Relaxed structures from a DFT study of interstitial Ru at the Lomer edge dislocation in Si (Fd-3m)

They can include metastable forms and reference structures, such as a clean host or a free molecule. Learned potentials proposed many of the starting structures, and made any amorphous part.

The defect in the dipole's cell (RuSi560, charge -1, net moment 1 μB), relaxed in r2SCAN:
561
Lattice="19.118 -19.3038 -1.9265 19.1181 19.3038 1.9234 0 0 15.3992" pbc="T T T"
Si 19.211 -17.245 -0.004
Si 21.225 -15.861 -0.003
Si 17.397 -15.842 -0.006
Si 15.891 -11.692 -0.002
Si 19.631 -11.739 -0.003
Si 23.474 -11.724 -0.004
Si 12.127 -11.569 0
Si 25.452 -10.355 -0.004
Si 14.049 -10.303 0
Si 17.78 -10.326 -0.001
Si 21.552 -10.342 -0.001
Si 8.281 -6.479 0.002
Si 12.116 -6.479 0.002
Si 15.821 -6.317 0.002
Si 19.52 -6.198 0.003
Si 23.39 -6.168 0.008
Si 31.359 -6.08 0.042
Si 27.395 -6.006 -0.005
Si 10.198 -5.241 0.002
Si 6.502 -5.027 0.002
Si 13.895 -5.027 0.002
Si 17.567 -4.817 0.002
Si 21.377 -4.804 0.006
Si 25.274 -4.738 0.02
Si 33.404 -4.74 0.007
Si 9.003 -1.246 0.001
Si 11.381 -1.246 0.002
Si 5.426 -0.762 0.001
Si 14.951 -0.761 0.002
Si 1.566 -0.705 -0.001
Si 18.796 -0.699 0.007
Si 35.943 -0.66 -0.006
Si 22.629 -0.638 0.015
Si 32.044 -0.559 0.001
Si 29.447 -4.606 0.137
Si 26.291 -0.321 0.133
Ru 29.193 -2.87 1.72
Si 31.509 -1.976 1.834
Si 18.857 -18.59 1.919
Si 17.584 -14.488 1.919
Si 21.402 -14.49 1.921
Si 19.534 -13.106 1.922
Si 23.4 -13.126 1.922
Si 15.818 -13.01 1.919
Si 10.198 -9.022 1.928
Si 14.049 -9.02 1.927
Si 17.779 -8.991 1.926
Si 21.55 -8.954 1.927
Si 25.457 -8.919 1.919
Si 29.324 -8.911 1.921
Si 8.269 -7.753 1.928
Si 12.127 -7.754 1.927
Si 15.89 -7.63 1.927
Si 19.621 -7.566 1.928
Si 23.466 -7.566 1.931
Si 27.381 -7.461 1.916
Si 10.193 -3.994 1.926
Si 6.588 -3.724 1.926
Si 13.797 -3.726 1.927
Si 17.365 -3.461 1.927
Si 21.169 -3.431 1.928
Si 25.079 -3.317 1.923
Si 33.485 -3.314 1.912
Si 8.506 -2.478 1.926
Si 11.879 -2.479 1.927
Si 4.997 -2.096 1.925
Si 15.384 -2.095 1.926
Si 19.162 -2.046 1.928
Si 22.991 -2.005 1.926
Si 35.595 -2.019 1.913
Si 26.929 -1.852 1.855
Si 7.943 1.902 1.925
Si 12.437 1.902 1.927
Si 3.948 2.028 1.924
Si 16.426 2.031 1.93
Si 20.273 2.072 1.936
Si 34.536 2.094 1.909
Si 30.98 2.428 1.902
Si 27.613 2.466 1.922
Si 10.19 3.121 1.926
Si 6.05 3.352 1.924
Si 14.328 3.352 1.928
Si 18.265 3.448 1.931
Si 25.688 3.718 1.931
Si 32.905 3.687 1.911
Si 29.31 3.97 1.918
Si 8.262 7.497 1.923
Si 12.132 7.493 1.925
Si 16.038 7.573 1.926
Si 19.873 7.574 1.931
Si 23.614 7.623 1.93
Si 27.383 7.738 1.927
Si 10.2 8.941 1.926
Si 14.065 8.938 1.926
Si 17.955 8.965 1.927
Si 21.726 8.985 1.927
Si 25.461 9.004 1.927
Si 29.315 9.003 1.925
Si 23.696 12.987 1.926
Si 16.153 13.126 1.93
Si 20.003 13.103 1.927
Si 18.149 14.496 1.924
Si 21.951 14.487 1.924
Si 23.995 2.194 2.003
Si 22.042 3.53 1.964
Si 29.311 -4.467 3.584
Si 19.207 -17.247 3.843
Si 21.222 -15.861 3.846
Si 17.389 -15.85 3.839
Si 15.888 -11.697 3.847
Si 19.631 -11.74 3.848
Si 23.475 -11.722 3.847
Si 25.453 -10.353 3.846
Si 17.777 -10.33 3.849
Si 23.397 -6.152 3.849
Si 27.382 -5.989 3.819
Si 31.244 -5.998 3.823
Si 25.29 -4.723 3.836
Si 33.333 -4.734 3.822
Si 1.55 -0.706 3.847
Si 35.913 -0.665 3.837
Si 31.952 -0.597 3.772
Si 26.627 -0.547 3.838
Si 7.551 0.55 3.85
Si 3.612 0.672 3.849
Si 34.087 0.748 3.819
Si 28.109 1.226 3.846
Si 30.498 1.205 3.84
Si 6.175 4.75 3.849
Si 33.009 4.998 3.836
Si 29.314 5.218 3.845
Si 8.233 6.049 3.849
Si 31.233 6.457 3.846
Si 22.133 15.845 3.848
Si 18.315 15.872 3.845
Si 20.328 17.253 3.846
Si 12.127 -11.574 3.851
Si 14.048 -10.306 3.851
Si 21.551 -10.343 3.851
Si 8.278 -6.476 3.852
Si 12.115 -6.477 3.851
Si 15.822 -6.316 3.852
Si 19.524 -6.195 3.852
Si 10.196 -5.24 3.851
Si 6.496 -5.026 3.851
Si 13.896 -5.027 3.852
Si 17.57 -4.817 3.852
Si 21.385 -4.802 3.851
Si 9.003 -1.244 3.85
Si 11.384 -1.245 3.852
Si 5.418 -0.762 3.85
Si 14.965 -0.762 3.853
Si 18.83 -0.703 3.855
Si 22.696 -0.658 3.857
Si 12.833 0.55 3.851
Si 16.769 0.675 3.853
Si 20.637 0.721 3.856
Si 24.495 0.786 3.861
Si 10.192 4.583 3.85
Si 14.21 4.749 3.853
Si 18.099 4.816 3.857
Si 21.891 4.857 3.886
Si 25.609 5.02 3.854
Si 12.153 6.047 3.852
Si 16.103 6.174 3.854
Si 19.95 6.224 3.868
Si 23.679 6.31 3.855
Si 27.397 6.462 3.851
Si 14.087 10.348 3.865
Si 17.968 10.348 3.856
Si 21.734 10.317 3.854
Si 25.465 10.286 3.854
Si 16.057 11.73 3.855
Si 19.894 11.739 3.852
Si 23.624 11.676 3.852
Si 12.178 11.792 3.879
Si 27.381 -7.45 5.748
Si 29.316 -3.117 5.663
Si 31.563 -1.9 5.729
Si 34.52 2.084 5.748
Si 18.858 -18.591 5.767
Si 17.583 -14.491 5.764
Si 21.403 -14.489 5.77
Si 19.534 -13.108 5.771
Si 23.402 -13.124 5.772
Si 15.821 -13.009 5.774
Si 10.198 -9.02 5.776
Si 14.049 -9.019 5.775
Si 17.78 -8.991 5.774
Si 21.554 -8.947 5.774
Si 25.458 -8.911 5.767
Si 29.314 -8.902 5.766
Si 8.268 -7.752 5.776
Si 12.127 -7.753 5.776
Si 15.891 -7.63 5.776
Si 19.622 -7.564 5.776
Si 23.47 -7.555 5.773
Si 10.195 -3.993 5.776
Si 6.587 -3.723 5.775
Si 13.804 -3.724 5.776
Si 17.383 -3.459 5.776
Si 21.209 -3.431 5.777
Si 25.161 -3.334 5.77
Si 33.464 -3.343 5.751
Si 8.508 -2.478 5.775
Si 11.883 -2.479 5.776
Si 4.993 -2.097 5.774
Si 15.396 -2.097 5.776
Si 19.19 -2.049 5.778
Si 23.05 -2.015 5.777
Si 35.573 -2.021 5.76
Si 27.058 -1.891 5.765
Si 7.943 1.901 5.774
Si 12.443 1.9 5.777
Si 3.945 2.027 5.773
Si 16.44 2.027 5.779
Si 20.296 2.06 5.782
Si 24.089 2.105 5.792
Si 27.619 2.463 5.771
Si 30.999 2.451 5.762
Si 10.192 3.12 5.775
Si 14.336 3.349 5.777
Si 6.049 3.351 5.774
Si 18.282 3.441 5.779
Si 22.103 3.47 5.787
Si 25.7 3.715 5.778
Si 32.918 3.703 5.766
Si 29.314 3.972 5.771
Si 8.261 7.498 5.774
Si 12.13 7.494 5.776
Si 16.043 7.567 5.785
Si 19.871 7.579 5.79
Si 23.619 7.619 5.781
Si 27.388 7.733 5.779
Si 10.196 8.943 5.773
Si 14.071 8.926 5.786
Si 17.954 8.966 5.784
Si 21.73 8.982 5.779
Si 25.466 9.001 5.779
Si 29.317 9.001 5.776
Si 23.687 12.991 5.775
Si 16.112 13.147 5.768
Si 19.984 13.111 5.773
Si 18.12 14.5 5.768
Si 21.937 14.488 5.773
Si 29.319 -4.551 7.641
Si 19.213 -17.246 7.691
Si 21.226 -15.861 7.694
Si 17.399 -15.844 7.689
Si 15.891 -11.693 7.698
Si 19.633 -11.737 7.695
Si 23.477 -11.718 7.697
Si 12.127 -11.572 7.699
Si 14.048 -10.305 7.699
Si 17.78 -10.327 7.699
Si 21.554 -10.337 7.698
Si 25.455 -10.345 7.695
Si 8.279 -6.476 7.701
Si 12.117 -6.477 7.7
Si 15.825 -6.315 7.7
Si 19.528 -6.194 7.701
Si 23.399 -6.155 7.702
Si 27.358 -6.015 7.685
Si 31.28 -6.026 7.681
Si 10.197 -5.24 7.7
Si 6.497 -5.025 7.7
Si 13.898 -5.027 7.7
Si 17.574 -4.817 7.701
Si 21.39 -4.802 7.703
Si 25.29 -4.725 7.701
Si 33.346 -4.734 7.682
Si 9.005 -1.243 7.7
Si 11.386 -1.245 7.701
Si 5.419 -0.763 7.699
Si 14.971 -0.763 7.701
Si 1.551 -0.707 7.695
Si 18.84 -0.706 7.703
Si 22.715 -0.664 7.705
Si 35.914 -0.668 7.684
Si 26.661 -0.551 7.714
Si 31.968 -0.555 7.663
Si 7.551 0.549 7.699
Si 12.838 0.549 7.701
Si 3.613 0.672 7.697
Si 16.776 0.672 7.702
Si 20.65 0.714 7.705
Si 24.523 0.769 7.714
Si 34.101 0.761 7.679
Si 28.119 1.235 7.701
Si 30.503 1.229 7.697
Si 10.193 4.583 7.7
Si 14.213 4.747 7.702
Si 6.175 4.751 7.698
Si 18.11 4.807 7.705
Si 21.92 4.824 7.708
Si 25.611 5.011 7.706
Si 33.013 5 7.697
Si 29.317 5.21 7.703
Si 12.153 6.046 7.7
Si 8.234 6.05 7.699
Si 16.113 6.163 7.704
Si 19.971 6.2 7.704
Si 23.685 6.303 7.704
Si 27.4 6.454 7.704
Si 31.233 6.453 7.699
Si 21.729 10.321 7.7
Si 25.463 10.289 7.701
Si 14.055 10.384 7.693
Si 17.953 10.36 7.7
Si 16.038 11.745 7.692
Si 19.885 11.743 7.697
Si 23.621 11.678 7.699
Si 12.132 11.846 7.672
Si 22.125 15.845 7.697
Si 18.299 15.871 7.692
Si 20.316 17.252 7.694
Si 18.874 -18.588 9.616
Si 17.588 -14.485 9.614
Si 21.403 -14.489 9.619
Si 19.536 -13.104 9.618
Si 23.402 -13.124 9.62
Si 15.821 -13.007 9.623
Si 10.198 -9.021 9.625
Si 14.05 -9.019 9.623
Si 17.782 -8.99 9.624
Si 21.556 -8.946 9.625
Si 25.46 -8.91 9.625
Si 29.32 -8.906 9.621
Si 8.269 -7.753 9.625
Si 12.128 -7.754 9.624
Si 15.892 -7.629 9.624
Si 19.624 -7.563 9.625
Si 23.472 -7.552 9.63
Si 27.387 -7.448 9.626
Si 10.197 -3.994 9.625
Si 6.59 -3.724 9.624
Si 13.805 -3.725 9.625
Si 17.383 -3.459 9.626
Si 21.208 -3.431 9.63
Si 25.158 -3.332 9.635
Si 33.488 -3.343 9.609
Si 29.331 -3.097 9.593
Si 8.51 -2.478 9.624
Si 11.885 -2.479 9.625
Si 4.997 -2.097 9.623
Si 15.397 -2.097 9.626
Si 19.189 -2.049 9.629
Si 23.047 -2.012 9.633
Si 35.59 -2.017 9.612
Si 31.593 -1.894 9.6
Si 7.945 1.902 9.623
Si 12.443 1.9 9.625
Si 3.95 2.028 9.621
Si 16.439 2.027 9.626
Si 20.297 2.058 9.629
Si 24.084 2.106 9.635
Si 34.536 2.094 9.605
Si 31.001 2.44 9.637
Si 27.623 2.454 9.637
Si 10.193 3.12 9.624
Si 14.336 3.349 9.626
Si 6.051 3.352 9.623
Si 18.283 3.439 9.629
Si 22.103 3.47 9.631
Si 25.703 3.709 9.633
Si 32.919 3.698 9.625
Si 29.316 3.965 9.634
Si 8.261 7.502 9.623
Si 12.129 7.499 9.622
Si 16.038 7.573 9.619
Si 19.874 7.574 9.62
Si 23.617 7.621 9.625
Si 27.386 7.735 9.624
Si 10.195 8.95 9.619
Si 14.064 8.938 9.612
Si 17.955 8.963 9.618
Si 21.728 8.983 9.623
Si 25.464 9.002 9.624
Si 29.316 9.002 9.623
Si 23.688 12.991 9.623
Si 16.117 13.143 9.617
Si 19.985 13.11 9.621
Si 18.122 14.5 9.617
Si 21.937 14.487 9.622
Si 27.05 -1.884 9.668
Si 19.212 -17.244 11.543
Si 21.226 -15.861 11.544
Si 17.402 -15.837 11.537
Si 15.891 -11.692 11.548
Si 19.632 -11.739 11.545
Si 23.475 -11.722 11.546
Si 12.127 -11.569 11.549
Si 25.453 -10.352 11.546
Si 14.049 -10.303 11.549
Si 17.78 -10.327 11.548
Si 21.552 -10.341 11.547
Si 8.281 -6.478 11.55
Si 12.117 -6.478 11.549
Si 15.824 -6.316 11.549
Si 31.328 -6.056 11.521
Si 10.199 -5.241 11.549
Si 6.501 -5.027 11.549
Si 13.898 -5.027 11.55
Si 33.393 -4.744 11.534
Si 29.392 -4.595 11.494
Si 9.007 -1.244 11.549
Si 11.386 -1.246 11.55
Si 5.426 -0.762 11.547
Si 14.964 -0.762 11.55
Si 1.565 -0.705 11.544
Si 35.942 -0.665 11.536
Si 32.014 -0.561 11.532
Si 7.555 0.55 11.548
Si 12.834 0.55 11.55
Si 3.621 0.674 11.546
Si 34.128 0.765 11.532
Si 10.193 4.585 11.548
Si 14.21 4.75 11.549
Si 6.176 4.752 11.547
Si 18.1 4.816 11.549
Si 21.901 4.843 11.542
Si 33.011 5.004 11.549
Si 12.153 6.05 11.547
Si 8.234 6.052 11.547
Si 16.103 6.175 11.547
Si 19.958 6.214 11.545
Si 23.678 6.309 11.55
Si 31.231 6.457 11.548
Si 17.966 10.348 11.542
Si 21.733 10.317 11.547
Si 25.465 10.287 11.548
Si 14.076 10.364 11.535
Si 16.055 11.732 11.536
Si 19.892 11.739 11.544
Si 23.623 11.676 11.547
Si 12.161 11.814 11.527
Si 22.131 15.844 11.546
Si 18.31 15.869 11.542
Si 20.324 17.254 11.544
Si 19.526 -6.195 11.55
Si 23.402 -6.148 11.559
Si 27.372 -6 11.566
Si 17.571 -4.816 11.551
Si 21.384 -4.798 11.558
Si 25.289 -4.704 11.576
Si 18.827 -0.703 11.552
Si 22.692 -0.659 11.557
Si 26.612 -0.525 11.609
Si 16.768 0.675 11.551
Si 20.635 0.719 11.556
Si 24.49 0.786 11.567
Si 28.115 1.227 11.573
Si 30.505 1.2 11.569
Si 25.606 5.019 11.552
Si 29.311 5.22 11.553
Si 27.394 6.462 11.55
Si 18.875 -18.588 13.47
Si 17.585 -14.487 13.467
Si 21.402 -14.49 13.47
Si 19.535 -13.106 13.47
Si 23.401 -13.127 13.47
Si 15.82 -13.007 13.473
Si 10.198 -9.02 13.475
Si 14.049 -9.018 13.474
Si 17.781 -8.99 13.474
Si 21.552 -8.951 13.473
Si 25.456 -8.917 13.472
Si 29.324 -8.911 13.474
Si 8.268 -7.753 13.475
Si 12.127 -7.753 13.475
Si 15.891 -7.629 13.475
Si 19.623 -7.563 13.475
Si 23.468 -7.561 13.477
Si 27.388 -7.464 13.478
Si 10.198 -3.996 13.475
Si 6.6 -3.727 13.474
Si 13.795 -3.727 13.475
Si 17.355 -3.461 13.476
Si 21.141 -3.432 13.484
Si 29.947 -3.379 13.468
Si 33.69 -3.378 13.465
Si 25 -3.337 13.52
Si 8.514 -2.479 13.474
Si 11.88 -2.479 13.476
Si 5.016 -2.096 13.474
Si 15.379 -2.096 13.476
Si 19.146 -2.044 13.482
Si 22.953 -2.008 13.492
Si 35.703 -2.023 13.467
Si 31.875 -1.942 13.466
Si 7.944 1.902 13.473
Si 12.438 1.902 13.474
Si 3.95 2.028 13.472
Si 16.429 2.03 13.475
Si 20.276 2.069 13.476
Si 34.542 2.104 13.455
Si 24.027 2.161 13.464
Si 30.986 2.448 13.487
Si 27.607 2.471 13.488
Si 10.191 3.121 13.473
Si 6.051 3.352 13.472
Si 14.33 3.352 13.474
Si 18.268 3.448 13.476
Si 22.064 3.505 13.468
Si 25.686 3.723 13.479
Si 32.913 3.697 13.473
Si 29.306 3.976 13.48
Si 8.262 7.5 13.473
Si 12.132 7.496 13.473
Si 16.037 7.575 13.474
Si 19.873 7.574 13.474
Si 23.614 7.621 13.475
Si 27.383 7.737 13.476
Si 10.199 8.945 13.473
Si 14.063 8.942 13.471
Si 17.955 8.964 13.472
Si 21.727 8.984 13.473
Si 25.461 9.004 13.474
Si 29.315 9.002 13.474
Si 23.695 12.988 13.472
Si 16.147 13.126 13.46
Si 19.999 13.104 13.469
Si 18.145 14.497 13.467
Si 21.949 14.487 13.471
Si 26.624 -1.678 13.692
Si 28.638 -2.158 14.932
Si 7.554 0.55 15.399
Si 12.825 0.551 15.4
Si 3.621 0.674 15.398
Si 16.749 0.679 15.403
Si 20.593 0.728 15.406
Si 34.132 0.776 15.375
Si 28.062 1.201 15.398
Si 30.48 1.163 15.38
Si 10.193 4.583 15.398
Si 14.21 4.749 15.4
Si 6.175 4.75 15.397
Si 18.099 4.816 15.402
Si 21.901 4.843 15.407
Si 25.601 5.022 15.406
Si 33.011 5.004 15.396
Si 29.311 5.227 15.4
Si 8.234 6.049 15.398
Si 12.153 6.047 15.398
Si 16.104 6.174 15.4
Si 19.958 6.214 15.402
Si 23.675 6.313 15.403
Si 27.391 6.463 15.402
Si 31.233 6.46 15.397
Si 21.732 10.318 15.399
Si 25.463 10.287 15.4
Si 14.071 10.374 15.399
Si 17.964 10.35 15.398
Si 16.054 11.738 15.396
Si 19.892 11.742 15.398
Si 23.623 11.677 15.399
Si 12.15 11.83 15.4
Si 22.163 15.84 15.397
Si 18.39 15.857 15.395
Si 20.37 17.252 15.395
Si 24.3 0.946 15.459
